Relaxed structures: BaRhAl6

One point defect at a time was put into BaRhAl6: Al-on-Rh antisite; Ba vacancy; Rh interstitial. The perfect cell has 32 atoms. Its lattice was held, and the atoms relaxed.

BaRhAl6 (P4/mmm), relaxed in PBEsol:
{"group": "P4/mmm", "cell": {"a": 4.329, "c": 8.566}, "sites": [["Al", "2h", 0.5, 0.5, 0.1529], ["Al", "4i", 0, 0.5, 0.3429], ["Ba", "1a", 0, 0, 0], ["Rh", "1b", 0, 0, 0.5]]}

BaRhAl6 (P4/mmm), relaxed in r2SCAN+SOC:
{"group": "P4/mmm", "cell": {"a": 4.368, "c": 8.589}, "sites": [["Al", "2h", 0.5, 0.5, 0.1551], ["Al", "4i", 0, 0.5, 0.3438], ["Ba", "1a", 0, 0, 0], ["Rh", "1b", 0, 0, 0.5]]}

A neutral Al-on-Rh antisite in BaRhAl6 (P4/mmm), 32-atom cell, relaxed in r2SCAN:
{"group": "I4/mmm", "cell": {"a": 8.737, "c": 17.176}, "sites": [["Al", "2a", 0, 0, 0], ["Al", "16m", 0.249, 0.249, 0.3278], ["Al", "16n", 0, 0.2475, 0.4215], ["Al", "16n", 0, 0.266, 0.0821], ["Ba", "4d", 0, 0.5, 0.25], ["Ba", "4e", 0, 0, 0.2477], ["Rh", "2b", 0, 0, 0.5], ["Rh", "4c", 0, 0.5, 0]]}

A neutral Al-on-Rh antisite in BaRhAl6 (P4/mmm), 32-atom cell, relaxed in PBEsol:
{"group": "I4/mmm", "cell": {"a": 8.659, "c": 17.131}, "sites": [["Al", "2a", 0, 0, 0], ["Al", "16m", 0.2488, 0.2488, 0.3266], ["Al", "16n", 0, 0.2476, 0.421], ["Al", "16n", 0, 0.2654, 0.0829], ["Ba", "4d", 0, 0.5, 0.25], ["Ba", "4e", 0, 0, 0.2481], ["Rh", "2b", 0, 0, 0.5], ["Rh", "4c", 0, 0.5, 0]]}

A neutral Al-on-Rh antisite in BaRhAl6 (P4/mmm), 32-atom cell, relaxed in r2SCAN+SOC:
{"group": "I4/mmm", "cell": {"a": 8.736, "c": 17.179}, "sites": [["Al", "2a", 0, 0, 0], ["Al", "16m", 0.249, 0.249, 0.3278], ["Al", "16n", 0, 0.2475, 0.4215], ["Al", "16n", 0, 0.266, 0.0821], ["Ba", "4d", 0, 0.5, 0.25], ["Ba", "4e", 0, 0, 0.2478], ["Rh", "2b", 0, 0, 0.5], ["Rh", "4c", 0, 0.5, 0]]}

A neutral Ba vacancy in BaRhAl6 (P4/mmm), 32-atom cell, relaxed in r2SCAN:
{"group": "I4/mmm", "cell": {"a": 8.737, "c": 17.176}, "sites": [["Al", "16m", 0.237, 0.237, 0.0767], ["Al", "16n", 0, 0.2445, 0.1771], ["Al", "16n", 0, 0.256, 0.3327], ["Ba", "2b", 0, 0, 0.5], ["Ba", "4c", 0, 0.5, 0], ["Rh", "4d", 0, 0.5, 0.25], ["Rh", "4e", 0, 0, 0.2604]]}

A neutral Ba vacancy in BaRhAl6 (P4/mmm), 32-atom cell, relaxed in PBEsol:
{"group": "I4/mmm", "cell": {"a": 8.659, "c": 17.131}, "sites": [["Al", "16m", 0.2353, 0.2353, 0.0757], ["Al", "16n", 0, 0.2444, 0.1777], ["Al", "16n", 0, 0.2562, 0.3343], ["Ba", "2b", 0, 0, 0.5], ["Ba", "4c", 0, 0.5, 0], ["Rh", "4d", 0, 0.5, 0.25], ["Rh", "4e", 0, 0, 0.2614]]}

A neutral Ba vacancy in BaRhAl6 (P4/mmm), 32-atom cell, relaxed in r2SCAN+SOC:
{"group": "I4/mmm", "cell": {"a": 8.736, "c": 17.179}, "sites": [["Al", "16m", 0.237, 0.237, 0.0766], ["Al", "16n", 0, 0.2444, 0.1771], ["Al", "16n", 0, 0.256, 0.3327], ["Ba", "2b", 0, 0, 0.5], ["Ba", "4c", 0, 0.5, 0], ["Rh", "4d", 0, 0.5, 0.25], ["Rh", "4e", 0, 0, 0.2604]]}

A neutral Rh interstitial in BaRhAl6 (P4/mmm), 32-atom cell, relaxed in r2SCAN:
{"group": "I4/mmm", "cell": {"a": 8.737, "c": 17.176}, "sites": [["Al", "4e", 0, 0, 0.1722], ["Al", "4e", 0, 0, 0.3319], ["Al", "8g", 0, 0.5, 0.1733], ["Al", "16n", 0, 0.2485, 0.0781], ["Al", "16n", 0, 0.2583, 0.4205], ["Ba", "8f", 0.25, 0.25, 0.25], ["Rh", "2b", 0, 0, 0.5], ["Rh", "8h", 0.2469, 0.2469, 0.5]]}

A neutral Rh interstitial in BaRhAl6 (P4/mmm), 32-atom cell, relaxed in PBEsol:
{"group": "I4/mmm", "cell": {"a": 8.659, "c": 17.131}, "sites": [["Al", "4e", 0, 0, 0.1739], ["Al", "4e", 0, 0, 0.3306], ["Al", "8g", 0, 0.5, 0.1743], ["Al", "16n", 0, 0.248, 0.0785], ["Al", "16n", 0, 0.2587, 0.4198], ["Ba", "8f", 0.25, 0.25, 0.25], ["Rh", "2b", 0, 0, 0.5], ["Rh", "8h", 0.2468, 0.2468, 0.5]]}

A neutral Rh interstitial in BaRhAl6 (P4/mmm), 32-atom cell, relaxed in r2SCAN+SOC:
{"group": "I4/mmm", "cell": {"a": 8.736, "c": 17.179}, "sites": [["Al", "4e", 0, 0, 0.1722], ["Al", "4e", 0, 0, 0.3318], ["Al", "8g", 0, 0.5, 0.1733], ["Al", "16n", 0, 0.2486, 0.0781], ["Al", "16n", 0, 0.2583, 0.4205], ["Ba", "8f", 0.25, 0.25, 0.25], ["Rh", "2b", 0, 0, 0.5], ["Rh", "8h", 0.2469, 0.2469, 0.5]]}
